Relaxed structures: Pm-3m MgAu(110) on I41/amd Sn(100)

6 cells of MgAu(110) on 5 of Sn(100), with [1-11] along [010]; the film is strained by +3.6% and −0.1% in the plane and −1.0% along its normal. The learned potential PET-MAD placed the film on the substrate, for up to three pairs of terminations. DFT then relaxed up to 6 Å on each side of the interface, with the rest of the substrate held and the rest of the film rigid, and the same atoms of each slab alone.

The strained slab of Pm-3m MgAu(110) alone (30 Au and 30 Mg atoms), relaxed in r2SCAN+rVV10:
60
Lattice="0 5.8365 0 -15.9264 0 0 0 0 22.4" pbc="T T F"
Mg -11.014 0.632 6.636
Mg -3.094 0.55 6.636
Mg -13.713 2.497 6.635
Mg -5.704 2.577 6.635
Mg -8.403 4.44 6.635
Mg -0.395 4.521 6.636
Au -8.33 1.523 6.784
Au -0.47 1.604 6.782
Au -11.086 3.55 6.783
Au -3.021 3.468 6.783
Au -13.64 5.414 6.781
Au -5.778 5.496 6.782
Mg -15.013 0.595 8.936
Au -12.359 1.57 8.94
Au -4.395 1.569 8.931
Mg -9.705 2.541 8.935
Au -15.014 3.512 8.933
Au -7.051 3.511 8.941
Mg -4.397 4.487 8.935
Au -9.704 5.459 8.93
Au -1.741 5.457 8.94
Mg -7.049 0.595 8.985
Mg -1.741 2.541 8.985
Mg -12.359 4.489 8.985
Mg -11.024 0.606 11.204
Mg -3.061 0.606 11.204
Au -8.369 1.579 11.204
Au -0.406 1.579 11.204
Mg -13.678 2.551 11.204
Mg -5.715 2.551 11.204
Au -11.024 3.524 11.204
Au -3.061 3.524 11.204
Mg -8.369 4.497 11.204
Mg -0.406 4.497 11.204
Au -13.678 5.47 11.204
Au -5.715 5.47 11.204
Mg -15.008 0.604 13.473
Mg -7.045 0.604 13.473
Au -12.356 1.576 13.472
Au -4.393 1.576 13.472
Mg -9.699 2.55 13.473
Mg -1.736 2.55 13.473
Au -15.01 3.521 13.472
Au -7.047 3.521 13.472
Mg -12.353 4.495 13.473
Mg -4.39 4.495 13.473
Au -9.701 5.467 13.472
Au -1.738 5.467 13.472
Au -8.374 1.57 15.648
Au -0.411 1.57 15.648
Au -11.028 3.515 15.648
Au -3.065 3.515 15.648
Au -13.683 5.46 15.648
Au -5.72 5.46 15.648
Mg -11.029 0.601 15.776
Mg -3.066 0.601 15.776
Mg -13.683 2.546 15.776
Mg -5.72 2.546 15.776
Mg -8.375 4.492 15.776
Mg -0.411 4.492 15.776
